Relaxed crystal structures

BaSi2Te5 (Fd-3m), relaxed in r2SCAN:
{"group": "Fd-3m", "origin": 2, "cell": {"a": 16.856}, "sites": [["Ba", "16d", 0.5, 0.5, 0.5], ["Si", "32e", 0.2066, 0.2066, 0.2066], ["Te", "32e", 0.2913, 0.2913, 0.2913], ["Te", "48f", 0.3013, 0.125, 0.125]]}

CsAlSi4Te10 (I-4), relaxed in r2SCAN:
{"group": "I-4", "cell": {"a": 9.537, "c": 16.372}, "sites": [["Cs", "2b", 0, 0, 0.5], ["Al", "2d", 0, 0.5, 0.75], ["Si", "8g", 0.1857, 0.0825, 0.0842], ["Te", "8g", 0.3699, 0.1989, 0.1688], ["Te", "8g", 0.2926, 0.8893, -0.0007], ["Te", "4e", 0, 0, 0.1817]]}

SiTe2 (I-4), relaxed in r2SCAN:
{"group": "I-4", "cell": {"a": 9.637, "c": 15.846}, "sites": [["Si", "2d", 0, 0.5, 0.75], ["Si", "8g", 0.1863, 0.072, 0.0833], ["Te", "8g", 0.3752, 0.1872, 0.169], ["Te", "8g", 0.2858, 0.8705, 0.0027], ["Te", "4e", 0, 0, 0.1855]]}

KAlSi4Te10 (I-4), relaxed in r2SCAN:
{"group": "I-4", "cell": {"a": 9.241, "c": 16.813}, "sites": [["K", "2b", 0, 0, 0.5], ["Al", "2d", 0, 0.5, 0.75], ["Si", "8g", 0.1913, 0.0836, 0.0827], ["Te", "8g", 0.3772, 0.2072, 0.1666], ["Te", "8g", 0.2995, 0.881, 0.0006], ["Te", "4e", 0, 0, 0.1777]]}

CsLuSi4Te10 (I-4), relaxed in r2SCAN:
{"group": "I-4", "cell": {"a": 9.516, "c": 17.096}, "sites": [["Cs", "2b", 0, 0, 0.5], ["Lu", "2d", 0, 0.5, 0.75], ["Si", "8g", 0.179, 0.0965, 0.0813], ["Te", "8g", 0.3553, 0.2213, 0.1638], ["Te", "8g", 0.2997, 0.9116, -0.0005], ["Te", "4e", 0, 0, 0.1749]]}

SiTe2 (I-43m), relaxed in r2SCAN:
{"group": "I-43m", "cell": {"a": 23.244}, "sites": [["Si", "48h", 0.1917, 0.4535, 0.0678], ["Te", "24g", 0.1369, 0.1369, 0.3904], ["Te", "48h", 0.2491, 0.3733, 0.0221], ["Te", "24f", 0.1211, 0.5, 0]]}
